Relaxed structures from a DFT study of an adlayer of NH2 on Si-terminated HfSi(210) (axes b < c < a)

They can include metastable forms and reference structures, such as a clean host or a free molecule. Learned potentials proposed many of the starting structures, and made any amorphous part.

A slab (H2Hf24NSi24), relaxed in rev-vdW-DF2 with the first 20 atoms held:
51
Lattice="11.48 0 0 -4.7718 9.3161 0 0 0 22.5" pbc="T T F"
Si 0.788 1.233 6
Si 4.815 4.577 6
Si -1.598 5.891 6
Si 2.429 9.235 6
Hf 9.566 1.217 6.156
Hf 3.223 2.393 6.156
Hf 7.18 5.875 6.156
Hf 0.837 7.051 6.156
Hf 6.514 2.595 6.669
Hf 0.172 3.771 6.669
Hf 4.129 7.253 6.669
Hf -2.214 8.428 6.669
Si 4.923 0.411 6.825
Si 8.95 3.754 6.825
Si 2.537 5.069 6.825
Si 6.564 8.412 6.825
Si 2.329 3.303 8.543
Si 7.395 4.618 8.543
Si -0.057 7.961 8.543
Si 5.009 9.276 8.543
Hf 2.309 9.298 8.741
Hf 0.721 1.118 8.779
Hf 4.687 4.606 8.756
Hf -1.653 5.78 8.756
Hf 4.033 1.335 9.245
Hf 1.644 5.986 9.213
Hf 6.793 7.145 9.248
Hf 9.17 2.486 9.251
Si 0.072 3.765 9.343
Si 4.073 7.185 9.33
Si -2.322 8.429 9.347
Si 6.456 2.532 9.406
Si 2.501 7.877 11.129
Hf 2.241 3.332 11.181
Hf 7.325 4.59 11.175
Hf -0.168 8 11.173
Hf 4.895 9.209 11.318
Si -0.162 2.1 11.404
Si 4.955 3.318 11.385
Si -2.554 6.762 11.358
Hf 1.592 0.106 11.628
Hf -0.768 4.81 11.601
Hf 4.351 5.9 11.604
Hf 6.827 1.192 11.762
Si 9.069 2.766 11.96
Si 4.006 1.194 12.066
Si 1.63 5.844 12.067
Si 6.622 7.244 12.065
N 8.282 0.26 13.177
H 3.219 8.704 13.632
H 8.728 0.848 13.887

A slab (H2Hf24NSi24), relaxed in rev-vdW-DF2 with the first 20 atoms held:
51
Lattice="11.48 0 0 -4.7718 9.3161 0 0 0 22.5" pbc="T T F"
Si 0.788 1.233 6
Si 4.815 4.577 6
Si -1.598 5.891 6
Si 2.429 9.235 6
Hf 9.566 1.217 6.156
Hf 3.223 2.393 6.156
Hf 7.18 5.875 6.156
Hf 0.837 7.051 6.156
Hf 6.514 2.595 6.669
Hf 0.172 3.771 6.669
Hf 4.129 7.253 6.669
Hf -2.214 8.428 6.669
Si 4.923 0.411 6.825
Si 8.95 3.754 6.825
Si 2.537 5.069 6.825
Si 6.564 8.412 6.825
Si 2.329 3.303 8.543
Si 7.395 4.618 8.543
Si -0.057 7.961 8.543
Si 5.009 9.276 8.543
Hf 4.677 4.624 8.748
Hf 2.299 9.265 8.744
Hf 0.736 1.113 8.76
Hf -1.652 5.772 8.752
Hf 4.02 1.328 9.213
Hf 1.651 6.01 9.229
Si 6.471 2.505 9.321
Hf 9.194 2.495 9.258
Hf 6.782 7.139 9.256
Si -2.326 8.419 9.343
Si 0.087 3.777 9.356
Si 4.075 7.188 9.4
Si 5.034 3.239 11.13
Hf -0.164 8.041 11.15
Hf 7.394 4.534 11.181
Hf 5.004 9.212 11.2
Hf 2.285 3.428 11.327
Si -2.542 6.756 11.346
Si 2.59 8.003 11.347
Si -0.118 2.106 11.377
Hf 1.595 0.097 11.621
Hf 6.759 1.241 11.618
Hf -0.817 4.762 11.61
Hf 4.308 5.82 11.746
Si 4.017 1.203 12.042
Si 1.451 6.013 11.968
Si 9.043 2.55 12.067
Si 6.629 7.202 12.071
N 3.447 4.349 13.185
H 4.086 3.691 13.646
H 2.781 4.679 13.89

A slab (H2Hf24NSi24), relaxed in rev-vdW-DF2 with the first 20 atoms held:
51
Lattice="11.48 0 0 -4.7718 9.3161 0 0 0 22.5" pbc="T T F"
Si 0.788 1.233 6
Si 4.815 4.577 6
Si -1.598 5.891 6
Si 2.429 9.235 6
Hf 9.566 1.217 6.156
Hf 3.223 2.393 6.156
Hf 7.18 5.875 6.156
Hf 0.837 7.051 6.156
Hf 6.514 2.595 6.669
Hf 0.172 3.771 6.669
Hf 4.129 7.253 6.669
Hf -2.214 8.428 6.669
Si 4.923 0.411 6.825
Si 8.95 3.754 6.825
Si 2.537 5.069 6.825
Si 6.564 8.412 6.825
Si 2.329 3.303 8.543
Si 7.395 4.618 8.543
Si -0.057 7.961 8.543
Si 5.009 9.276 8.543
Hf 0.745 1.096 8.743
Hf 4.688 4.641 8.714
Hf -1.653 5.757 8.771
Hf 2.298 9.281 8.763
Hf 4.024 1.331 9.22
Hf 1.642 6.004 9.245
Hf 6.792 7.148 9.245
Hf 9.184 2.476 9.255
Si 0.079 3.759 9.329
Si 4.059 7.198 9.35
Si -2.306 8.403 9.346
Si 6.456 2.525 9.377
Si 4.846 3.341 11.147
Hf 2.221 3.368 11.17
Hf -0.152 8.009 11.183
Hf 5.008 9.171 11.187
Si -0.062 2.043 11.291
Hf 7.352 4.46 11.357
Si -2.535 6.7 11.364
Si 2.558 8.021 11.374
Hf 1.625 0.053 11.633
Hf -0.766 4.726 11.623
Hf 4.338 5.91 11.603
Hf 6.766 1.344 11.717
Si 3.989 1.232 12.041
Si 9.265 2.468 12.027
Si 1.612 5.876 12.074
Si 6.653 7.181 12.062
N 6.862 3.099 13.167
H 5.963 3.306 13.616
H 7.58 3.098 13.898

A slab (H8Hf24N4Si24), relaxed in rev-vdW-DF2 with the first 20 atoms held:
60
Lattice="11.48 0 0 -4.7718 9.3161 0 0 0 22.5" pbc="T T F"
Si 0.788 1.233 6
Si 4.815 4.577 6
Si -1.598 5.891 6
Si 2.429 9.235 6
Hf 9.566 1.217 6.156
Hf 3.223 2.393 6.156
Hf 7.18 5.875 6.156
Hf 0.837 7.051 6.156
Hf 6.514 2.595 6.669
Hf 0.172 3.771 6.669
Hf 4.129 7.253 6.669
Hf -2.214 8.428 6.669
Si 4.923 0.411 6.825
Si 8.95 3.754 6.825
Si 2.537 5.069 6.825
Si 6.564 8.412 6.825
Si 2.329 3.303 8.543
Si 7.395 4.618 8.543
Si -0.057 7.961 8.543
Si 5.009 9.276 8.543
Hf 0.732 1.132 8.749
Hf 4.702 4.595 8.748
Hf -1.654 5.79 8.749
Hf 2.316 9.253 8.748
Hf 4.04 1.323 9.221
Hf 9.175 2.503 9.219
Hf 1.655 5.981 9.221
Hf 6.789 7.161 9.219
Si 6.478 2.498 9.354
Si 0.068 3.801 9.351
Si 4.092 7.156 9.354
Si -2.318 8.459 9.351
Si -0.288 2.13 11.176
Si 4.913 3.174 11.181
Si -2.674 6.788 11.176
Si 2.528 7.832 11.181
Hf 2.212 3.203 11.294
Hf 7.24 4.586 11.29
Hf -0.174 7.861 11.294
Hf 4.854 9.244 11.29
Hf 1.625 0.241 11.705
Hf 6.885 1.176 11.701
Hf -0.761 4.899 11.705
Hf 4.5 5.834 11.701
Si 4.239 1.049 11.975
Si 9.066 2.838 11.965
Si 1.853 5.707 11.975
Si 6.68 7.496 11.965
N 8.337 0.298 13.18
N 1.744 1.931 13.185
N 5.951 4.956 13.18
N -0.642 6.589 13.185
H 0.872 2.196 13.658
H 5.657 4.096 13.658
H -1.513 6.854 13.658
H 3.271 8.754 13.658
H 8.777 0.912 13.871
H 2.496 1.933 13.88
H 6.391 5.57 13.871
H 0.11 6.591 13.88

A slab (H8Hf24N4Si24), relaxed in rev-vdW-DF2 with the first 20 atoms held:
60
Lattice="11.48 0 0 -4.7718 9.3161 0 0 0 22.5" pbc="T T F"
Si 0.788 1.233 6
Si 4.815 4.577 6
Si -1.598 5.891 6
Si 2.429 9.235 6
Hf 9.566 1.217 6.156
Hf 3.223 2.393 6.156
Hf 7.18 5.875 6.156
Hf 0.837 7.051 6.156
Hf 6.514 2.595 6.669
Hf 0.172 3.771 6.669
Hf 4.129 7.253 6.669
Hf -2.214 8.428 6.669
Si 4.923 0.411 6.825
Si 8.95 3.754 6.825
Si 2.537 5.069 6.825
Si 6.564 8.412 6.825
Si 2.329 3.303 8.543
Si 7.395 4.618 8.543
Si -0.057 7.961 8.543
Si 5.009 9.276 8.543
Hf 0.731 1.141 8.74
Hf 4.716 4.628 8.735
Hf -1.643 5.788 8.765
Hf 2.31 9.239 8.751
Hf 4.029 1.335 9.181
Hf 9.197 2.487 9.23
Hf 6.783 7.154 9.204
Hf 1.654 6.004 9.253
Si 6.489 2.49 9.371
Si 0.074 3.799 9.398
Si 4.085 7.18 9.399
Si -2.317 8.465 9.373
Si 4.931 3.201 11.1
Hf 2.273 3.32 11.161
Si -2.663 6.785 11.153
Hf 4.959 9.269 11.166
Si -0.139 2.135 11.322
Hf 7.309 4.547 11.291
Hf -0.165 7.931 11.295
Si 2.596 7.963 11.37
Hf 4.498 5.806 11.736
Hf -0.783 4.899 11.76
Hf 1.577 0.139 11.914
Hf 6.755 1.232 11.923
Si 6.641 7.382 11.91
Si 4.006 1.2 11.973
Si 9.099 2.622 12.035
Si 1.827 5.797 11.983
N 5.954 4.841 13.158
N -0.69 6.636 13.175
H 5.719 3.944 13.604
H -1.552 6.974 13.621
H 6.402 5.433 13.863
H 0.056 6.663 13.876
N 1.562 0.15 13.971
N 6.714 1.262 13.978
H 2.186 0.696 14.565
H 5.916 1.022 14.566
H 7.521 1.448 14.575
H -3.909 9.011 14.56

A slab (H8Hf24N4Si24), relaxed in rev-vdW-DF2 with the first 20 atoms held:
60
Lattice="11.48 0 0 -4.7718 9.3161 0 0 0 22.5" pbc="T T F"
Si 0.788 1.233 6
Si 4.815 4.577 6
Si -1.598 5.891 6
Si 2.429 9.235 6
Hf 9.566 1.217 6.156
Hf 3.223 2.393 6.156
Hf 7.18 5.875 6.156
Hf 0.837 7.051 6.156
Hf 6.514 2.595 6.669
Hf 0.172 3.771 6.669
Hf 4.129 7.253 6.669
Hf -2.214 8.428 6.669
Si 4.923 0.411 6.825
Si 8.95 3.754 6.825
Si 2.537 5.069 6.825
Si 6.564 8.412 6.825
Si 2.329 3.303 8.543
Si 7.395 4.618 8.543
Si -0.057 7.961 8.543
Si 5.009 9.276 8.543
Hf 0.767 1.093 8.703
Hf 2.304 9.309 8.678
Hf 4.689 4.621 8.767
Hf -1.637 5.769 8.76
Hf 4.034 1.349 9.214
Hf 9.175 2.486 9.211
Hf 1.64 6.011 9.225
Hf 6.816 7.126 9.241
Si 6.458 2.531 9.406
Si 0.079 3.774 9.363
Si 4.088 7.177 9.353
Si -2.303 8.428 9.394
Si -0.189 1.973 11.084
Si 2.494 8.086 11.054
Hf 7.447 4.51 11.179
Hf -0.155 8.077 11.168
Hf 2.219 3.402 11.32
Si 4.969 3.39 11.349
Si -2.399 6.685 11.335
Hf 5.008 9.1 11.323
Hf -0.633 4.683 11.734
Hf 4.381 6.038 11.714
Hf 1.573 0.078 11.919
Hf 6.738 1.251 11.931
Si 3.973 1.29 11.991
Si 9.136 2.514 12.013
Si 1.672 6.149 12.016
Si 6.885 7.061 12
N 0.846 3.726 13.148
N 4.466 7.807 13.144
H 0.578 2.831 13.578
H 3.581 8.094 13.581
H 1.285 4.303 13.872
H 5.189 7.8 13.869
N 1.389 0.355 13.952
N 6.807 0.926 13.957
H 6.056 0.532 14.525
H 2.092 0.815 14.533
H 7.552 1.254 14.574
H -4.099 9.277 14.563

A slab (H8Hf24N4Si24), relaxed in rev-vdW-DF2 with the first 20 atoms held:
60
Lattice="11.48 0 0 -4.7718 9.3161 0 0 0 22.5" pbc="T T F"
Si 0.788 1.233 6
Si 4.815 4.577 6
Si -1.598 5.891 6
Si 2.429 9.235 6
Hf 9.566 1.217 6.156
Hf 3.223 2.393 6.156
Hf 7.18 5.875 6.156
Hf 0.837 7.051 6.156
Hf 6.514 2.595 6.669
Hf 0.172 3.771 6.669
Hf 4.129 7.253 6.669
Hf -2.214 8.428 6.669
Si 4.923 0.411 6.825
Si 8.95 3.754 6.825
Si 2.537 5.069 6.825
Si 6.564 8.412 6.825
Si 2.329 3.303 8.543
Si 7.395 4.618 8.543
Si -0.057 7.961 8.543
Si 5.009 9.276 8.543
Hf 4.697 4.595 8.728
Hf -1.656 5.783 8.739
Hf 2.318 9.272 8.74
Hf 0.732 1.11 8.767
Hf 9.175 2.493 9.229
Hf 1.657 5.993 9.202
Hf 6.806 7.138 9.224
Hf 4.048 1.331 9.277
Si 0.07 3.79 9.3
Si 6.477 2.497 9.404
Si 4.105 7.157 9.4
Si -2.318 8.442 9.391
Si -0.17 2.213 11.143
Hf 7.382 4.537 11.148
Si 2.517 7.904 11.131
Si 4.954 3.349 11.218
Hf 2.241 3.368 11.168
Hf -0.159 7.983 11.153
Si -2.529 6.769 11.331
Hf 4.986 9.198 11.492
Hf -0.803 4.803 11.571
Hf 1.468 0.091 11.784
Hf 6.817 1.193 11.838
Hf 4.301 5.861 11.933
Si 6.68 7.042 11.95
Si 9.101 2.703 11.988
Si 1.545 5.878 12.024
Si 3.889 1.226 12.128
N 8.259 0.143 13.245
N -0.121 0.341 13.271
N 5.218 1.325 13.48
H -0.281 1.252 13.714
H 3.189 8.572 13.671
H 8.644 0.727 13.995
H 5.197 2.214 13.994
N 4.276 5.767 13.995
H 6.41 8.929 13.971
H 5.148 0.558 14.158
H 3.485 5.482 14.574
H 5.076 5.96 14.597

A slab (H12Hf24N6Si24), relaxed in rev-vdW-DF2 with the first 20 atoms held:
66
Lattice="11.48 0 0 -4.7718 9.3161 0 0 0 22.5" pbc="T T F"
Si 0.788 1.233 6
Si 4.815 4.577 6
Si -1.598 5.891 6
Si 2.429 9.235 6
Hf 9.566 1.217 6.156
Hf 3.223 2.393 6.156
Hf 7.18 5.875 6.156
Hf 0.837 7.051 6.156
Hf 6.514 2.595 6.669
Hf 0.172 3.771 6.669
Hf 4.129 7.253 6.669
Hf -2.214 8.428 6.669
Si 4.923 0.411 6.825
Si 8.95 3.754 6.825
Si 2.537 5.069 6.825
Si 6.564 8.412 6.825
Si 2.329 3.303 8.543
Si 7.395 4.618 8.543
Si -0.057 7.961 8.543
Si 5.009 9.276 8.543
Hf 0.756 1.105 8.684
Hf -1.639 5.758 8.747
Hf 2.307 9.29 8.664
Hf 4.683 4.622 8.757
Hf 4.045 1.345 9.209
Hf 9.215 2.496 9.206
Hf 1.645 6.021 9.232
Hf 6.799 7.133 9.218
Si -2.325 8.47 9.349
Si 6.504 2.508 9.381
Si 0.106 3.801 9.417
Si 4.097 7.161 9.383
Si 2.517 8.092 11.047
Si -0.122 1.994 11.082
Si 5.081 3.301 11.147
Si -2.455 6.845 11.125
Hf -0.155 8.13 11.134
Hf 7.546 4.5 11.301
Hf 5.036 9.083 11.306
Hf 2.28 3.474 11.54
Hf -0.762 4.697 11.837
Hf 4.338 5.955 11.822
Hf 1.597 0.112 11.909
Hf 6.752 1.235 11.929
Si 9.186 2.312 11.921
Si 4.014 1.3 11.995
Si 1.535 6.239 11.996
Si 6.869 7.102 11.98
N 4.468 7.806 13.14
N 0.713 3.739 13.225
N 8.915 4.864 13.172
N 3.62 4.434 13.264
H 0.451 2.827 13.623
H -2.728 5.765 13.637
H 3.583 8.111 13.567
H 4.289 3.772 13.67
H 8.813 4.124 13.874
H 5.185 7.793 13.871
N 1.455 0.345 13.957
N 6.823 0.97 13.973
H 1.032 4.334 13.997
H 3.045 4.797 14.032
H 2.109 0.881 14.529
H 6.043 0.671 14.558
H 7.634 1.153 14.565
H -3.975 9.182 14.572

A slab (H12Hf24N6Si24), relaxed in rev-vdW-DF2 with the first 20 atoms held:
66
Lattice="11.48 0 0 -4.7718 9.3161 0 0 0 22.5" pbc="T T F"
Si 0.788 1.233 6
Si 4.815 4.577 6
Si -1.598 5.891 6
Si 2.429 9.235 6
Hf 9.566 1.217 6.156
Hf 3.223 2.393 6.156
Hf 7.18 5.875 6.156
Hf 0.837 7.051 6.156
Hf 6.514 2.595 6.669
Hf 0.172 3.771 6.669
Hf 4.129 7.253 6.669
Hf -2.214 8.428 6.669
Si 4.923 0.411 6.825
Si 8.95 3.754 6.825
Si 2.537 5.069 6.825
Si 6.564 8.412 6.825
Si 2.329 3.303 8.543
Si 7.395 4.618 8.543
Si -0.057 7.961 8.543
Si 5.009 9.276 8.543
Hf 0.763 1.076 8.714
Hf 4.673 4.633 8.746
Hf -1.614 5.748 8.68
Hf 2.296 9.295 8.677
Hf 4.022 1.336 9.217
Hf 9.183 2.494 9.2
Hf 1.674 6.018 9.226
Hf 6.817 7.123 9.23
Si 0.094 3.788 9.338
Si 6.474 2.488 9.355
Si 4.114 7.191 9.41
Si -2.311 8.435 9.377
Si -0.157 2.084 11.022
Si 5.054 3.337 11.101
Hf 7.48 4.436 11.139
Si -2.453 6.608 11.092
Si 2.53 8.12 11.065
Hf -0.217 8.098 11.325
Hf 5.11 9.106 11.548
Hf 2.254 3.509 11.565
Hf -0.665 4.707 11.693
Hf 1.609 0.045 11.797
Hf 4.346 5.967 11.83
Hf 6.755 1.277 11.922
Si 4.021 1.437 11.983
Si 9.17 2.517 12.004
Si 1.56 6.249 11.958
Si 6.918 6.915 11.984
N 4.388 7.716 13.243
N -1.574 8.429 13.151
N -0.03 0.289 13.269
N 0.698 3.862 13.253
N 3.607 4.436 13.27
H -1.904 7.561 13.589
H 3.489 8.024 13.636
H -0.28 1.192 13.684
H 0.384 3.002 13.711
H 4.288 3.78 13.667
H -1.192 9.029 13.889
N 6.845 1.056 13.973
H 1.022 4.494 13.992
H 5.051 7.63 14.021
H 6.663 8.914 14.027
H 3.059 4.811 14.052
H 7.654 1.293 14.548
H 6.075 0.785 14.585

A slab (H12Hf24N6Si24), relaxed in rev-vdW-DF2 with the first 20 atoms held:
66
Lattice="11.48 0 0 -4.7718 9.3161 0 0 0 22.5" pbc="T T F"
Si 0.788 1.233 6
Si 4.815 4.577 6
Si -1.598 5.891 6
Si 2.429 9.235 6
Hf 9.566 1.217 6.156
Hf 3.223 2.393 6.156
Hf 7.18 5.875 6.156
Hf 0.837 7.051 6.156
Hf 6.514 2.595 6.669
Hf 0.172 3.771 6.669
Hf 4.129 7.253 6.669
Hf -2.214 8.428 6.669
Si 4.923 0.411 6.825
Si 8.95 3.754 6.825
Si 2.537 5.069 6.825
Si 6.564 8.412 6.825
Si 2.329 3.303 8.543
Si 7.395 4.618 8.543
Si -0.057 7.961 8.543
Si 5.009 9.276 8.543
Hf 0.752 1.114 8.681
Hf 4.695 4.638 8.745
Hf -1.643 5.76 8.745
Hf 2.305 9.294 8.678
Hf 4.047 1.345 9.2
Hf 9.188 2.493 9.205
Hf 1.639 6.007 9.241
Hf 6.806 7.148 9.211
Si -2.308 8.472 9.343
Si 6.484 2.517 9.385
Si 0.076 3.798 9.404
Si 4.093 7.163 9.39
Si -0.167 1.986 11.075
Si 4.921 3.282 11.117
Si -2.454 6.836 11.114
Si 2.507 8.082 11.07
Hf -0.141 8.085 11.16
Hf 2.222 3.407 11.318
Hf 4.994 9.097 11.307
Hf 7.42 4.531 11.53
Hf -0.751 4.709 11.849
Hf 4.47 5.956 11.825
Hf 1.598 0.136 11.897
Hf 6.714 1.248 11.903
Si 9.147 2.359 11.939
Si 6.898 7.251 11.902
Si 3.981 1.287 11.989
Si 1.686 6.149 12.055
N 0.844 3.72 13.135
N 5.857 4.832 13.24
N -2.476 4.956 13.247
N 4.493 7.832 13.159
H 0.576 2.819 13.554
H 3.601 8.083 13.602
H 5.518 3.954 13.656
H -2.602 5.875 13.69
N 1.457 0.377 13.946
H 1.263 4.3 13.87
H 5.221 7.864 13.882
N 6.734 1.069 13.958
H 8.897 4.241 13.975
H 6.259 5.397 13.998
H 5.961 0.737 14.535
H 2.122 0.899 14.519
H 7.529 1.288 14.56
H -3.989 9.238 14.562

A slab (H12Hf24N6Si24), relaxed in rev-vdW-DF2 with the first 20 atoms held:
66
Lattice="11.48 0 0 -4.7718 9.3161 0 0 0 22.5" pbc="T T F"
Si 0.788 1.233 6
Si 4.815 4.577 6
Si -1.598 5.891 6
Si 2.429 9.235 6
Hf 9.566 1.217 6.156
Hf 3.223 2.393 6.156
Hf 7.18 5.875 6.156
Hf 0.837 7.051 6.156
Hf 6.514 2.595 6.669
Hf 0.172 3.771 6.669
Hf 4.129 7.253 6.669
Hf -2.214 8.428 6.669
Si 4.923 0.411 6.825
Si 8.95 3.754 6.825
Si 2.537 5.069 6.825
Si 6.564 8.412 6.825
Si 2.329 3.303 8.543
Si 7.395 4.618 8.543
Si -0.057 7.961 8.543
Si 5.009 9.276 8.543
Hf 0.763 1.093 8.699
Hf 4.673 4.633 8.745
Hf -1.611 5.731 8.69
Hf 2.298 9.298 8.674
Hf 4.044 1.346 9.219
Hf 9.212 2.489 9.202
Hf 1.65 6.007 9.22
Hf 6.783 7.131 9.199
Si -2.323 8.453 9.303
Si 6.499 2.512 9.374
Si 0.107 3.776 9.415
Si 4.084 7.169 9.385
Si -2.525 6.726 10.964
Si 2.478 8.092 11.046
Si -0.099 1.97 11.136
Si 5.075 3.368 11.121
Hf 7.534 4.466 11.32
Hf -0.236 8.114 11.302
Hf 5.042 9.081 11.301
Hf 2.247 3.492 11.582
Hf 1.699 0.056 11.664
Hf -0.787 4.685 11.805
Hf 4.336 5.977 11.815
Hf 6.731 1.255 11.922
Si 9.176 2.299 11.912
Si 4.034 1.47 11.979
Si 1.511 6.216 11.966
Si 6.9 7.118 11.989
N 4.458 7.816 13.136
N -1.576 8.479 13.138
N 8.905 4.826 13.185
N 0.679 3.771 13.257
N 3.595 4.478 13.281
H -2.805 5.716 13.642
H -1.91 7.626 13.596
H 3.574 8.128 13.559
H 0.35 2.893 13.676
H 4.266 3.821 13.694
H 8.826 4.09 13.894
H 5.175 7.806 13.868
H -1.164 9.077 13.859
N 6.834 1.004 13.971
H 0.973 4.387 14.023
H 3.03 4.858 14.049
H 7.669 1.181 14.532
H 6.071 0.74 14.594

A slab (H16Hf24N8Si24), relaxed in rev-vdW-DF2 with the first 20 atoms held:
72
Lattice="11.48 0 0 -4.7718 9.3161 0 0 0 22.5" pbc="T T F"
Si 0.788 1.233 6
Si 4.815 4.577 6
Si -1.598 5.891 6
Si 2.429 9.235 6
Hf 9.566 1.217 6.156
Hf 3.223 2.393 6.156
Hf 7.18 5.875 6.156
Hf 0.837 7.051 6.156
Hf 6.514 2.595 6.669
Hf 0.172 3.771 6.669
Hf 4.129 7.253 6.669
Hf -2.214 8.428 6.669
Si 4.923 0.411 6.825
Si 8.95 3.754 6.825
Si 2.537 5.069 6.825
Si 6.564 8.412 6.825
Si 2.329 3.303 8.543
Si 7.395 4.618 8.543
Si -0.057 7.961 8.543
Si 5.009 9.276 8.543
Hf 0.759 1.079 8.681
Hf 4.673 4.656 8.7
Hf -1.619 5.737 8.676
Hf 2.296 9.309 8.686
Hf 4.037 1.341 9.205
Hf 9.214 2.496 9.189
Hf 1.662 6.018 9.216
Hf 6.797 7.142 9.194
Si -2.322 8.461 9.343
Si 6.512 2.498 9.414
Si 0.099 3.811 9.365
Si 4.096 7.185 9.392
Si -0.064 2.065 10.994
Si 4.975 3.374 11.007
Si -2.506 6.692 10.954
Si 2.521 8.107 11.055
Hf -0.207 8.112 11.281
Hf 5.131 9.064 11.526
Hf 2.243 3.527 11.579
Hf 7.513 4.391 11.563
Hf 1.63 0.026 11.795
Hf -0.761 4.703 11.788
Hf 4.315 5.955 11.805
Si 4.003 1.485 11.946
Si 9.316 2.313 11.902
Si 1.526 6.234 11.947
Si 6.905 6.957 11.932
Hf 6.729 1.277 12.018
N -1.504 8.461 13.127
N 4.443 7.683 13.212
N -0.011 0.274 13.264
N 6.87 3.131 13.307
N 0.712 3.816 13.254
N 3.567 4.474 13.291
N -2.386 4.984 13.268
H -1.767 7.584 13.586
H 3.592 8.116 13.608
H -0.274 1.175 13.677
H 0.39 2.948 13.691
H 5.982 3.385 13.746
H 4.145 3.739 13.709
H -2.669 5.885 13.665
H -1.079 9.066 13.837
N 6.75 0.288 13.88
H 9.107 4.311 14.043
H 1.005 4.441 14.012
H 5.118 7.575 13.976
H 6.677 8.898 14.02
H 7.557 3.041 14.064
H 3.021 4.888 14.055
H 1.564 8.691 14.074
H 6.901 0.77 14.77

A slab (H16Hf24N8Si24), relaxed in rev-vdW-DF2 with the first 20 atoms held:
72
Lattice="11.48 0 0 -4.7718 9.3161 0 0 0 22.5" pbc="T T F"
Si 0.788 1.233 6
Si 4.815 4.577 6
Si -1.598 5.891 6
Si 2.429 9.235 6
Hf 9.566 1.217 6.156
Hf 3.223 2.393 6.156
Hf 7.18 5.875 6.156
Hf 0.837 7.051 6.156
Hf 6.514 2.595 6.669
Hf 0.172 3.771 6.669
Hf 4.129 7.253 6.669
Hf -2.214 8.428 6.669
Si 4.923 0.411 6.825
Si 8.95 3.754 6.825
Si 2.537 5.069 6.825
Si 6.564 8.412 6.825
Si 2.329 3.303 8.543
Si 7.395 4.618 8.543
Si -0.057 7.961 8.543
Si 5.009 9.276 8.543
Hf 0.767 1.082 8.695
Hf 4.679 4.659 8.693
Hf -1.616 5.748 8.681
Hf 2.301 9.305 8.678
Hf 4.02 1.331 9.198
Hf 9.206 2.496 9.201
Hf 1.679 6.031 9.21
Hf 6.81 7.136 9.221
Si 6.49 2.481 9.387
Si 0.103 3.831 9.414
Si 4.105 7.199 9.396
Si -2.314 8.439 9.371
Si -0.066 2.073 11.013
Si 4.942 3.355 10.979
Si -2.477 6.599 11.042
Si 2.527 8.125 11.065
Hf 7.427 4.415 11.289
Hf -0.194 8.11 11.267
Hf 5.133 9.096 11.538
Hf 2.244 3.518 11.582
Hf 1.637 0.003 11.827
Hf 4.323 5.969 11.808
Si 9.312 2.4 11.928
Si 1.552 6.235 11.943
Hf 6.756 1.313 12.027
Si 4.019 1.463 11.958
Hf -0.749 4.719 12.022
Si 6.918 6.928 11.963
N -1.505 8.421 13.109
N 7.009 3.294 13.175
N 4.441 7.7 13.215
N -0.012 0.278 13.272
N 0.828 3.736 13.322
N 3.629 4.468 13.274
H -1.652 7.483 13.525
H 3.577 8.11 13.608
H -0.27 1.18 13.686
H 6.155 3.561 13.672
H 4.211 3.724 13.671
H 0.502 2.871 13.761
H -1.082 9.021 13.825
N 6.775 0.409 13.916
H 7.781 3.321 13.851
N -1.556 5.327 13.873
H 5.11 7.597 13.985
H 6.668 8.901 14.028
H 1.157 4.342 14.082
H 3.087 4.864 14.05
H -2.531 5.57 14.056
H 1.518 8.864 14.172
H 7.08 0.879 14.771
H -1.094 5.149 14.769

A slab (H16Hf24N8Si24), relaxed in rev-vdW-DF2 with the first 20 atoms held:
72
Lattice="11.48 0 0 -4.7718 9.3161 0 0 0 22.5" pbc="T T F"
Si 0.788 1.233 6
Si 4.815 4.577 6
Si -1.598 5.891 6
Si 2.429 9.235 6
Hf 9.566 1.217 6.156
Hf 3.223 2.393 6.156
Hf 7.18 5.875 6.156
Hf 0.837 7.051 6.156
Hf 6.514 2.595 6.669
Hf 0.172 3.771 6.669
Hf 4.129 7.253 6.669
Hf -2.214 8.428 6.669
Si 4.923 0.411 6.825
Si 8.95 3.754 6.825
Si 2.537 5.069 6.825
Si 6.564 8.412 6.825
Si 2.329 3.303 8.543
Si 7.395 4.618 8.543
Si -0.057 7.961 8.543
Si 5.009 9.276 8.543
Hf 0.764 1.089 8.731
Hf 4.681 4.654 8.686
Hf -1.636 5.765 8.677
Hf 2.308 9.289 8.681
Hf 4.031 1.342 9.178
Hf 9.205 2.498 9.204
Hf 1.668 6.02 9.195
Hf 6.812 7.139 9.236
Si 6.511 2.473 9.369
Si 0.089 3.831 9.354
Si 4.101 7.188 9.399
Si -2.315 8.466 9.445
Si -0.131 2.137 11.01
Si 4.972 3.34 10.97
Si -2.468 6.594 11.09
Si 2.491 8.048 11.076
Hf 7.425 4.414 11.298
Hf -0.202 8.066 11.287
Hf 2.277 3.429 11.511
Hf 5.099 9.081 11.54
Hf 4.335 5.937 11.795
Si 4.176 1.387 11.856
Hf -0.772 4.712 11.908
Si 1.512 6.08 11.918
Hf 1.632 0.186 12.023
Hf 6.815 1.26 12.005
Si 9.288 2.427 11.966
Si 6.926 6.943 11.974
N 6.974 3.264 13.162
N 3.547 4.447 13.232
N 4.365 7.638 13.193
N -1.514 8.419 13.187
N 11.282 0.166 13.294
N 1.76 2.119 13.271
H 6.088 3.47 13.633
H -1.787 7.53 13.627
H 3.504 8.064 13.573
H 0.897 2.415 13.748
H 4.14 3.729 13.665
H -0.413 1.041 13.783
N 6.825 0.374 13.906
H 7.71 3.296 13.875
H -1.016 8.984 13.886
H 2.505 2.129 13.977
N -0.827 4.817 13.977
H 2.915 4.795 13.96
H 5.022 7.542 13.975
H 6.503 8.739 13.999
H 1.553 8.842 14.176
H -0.218 5.414 14.538
H -1.467 4.324 14.601
H 7.142 0.847 14.756
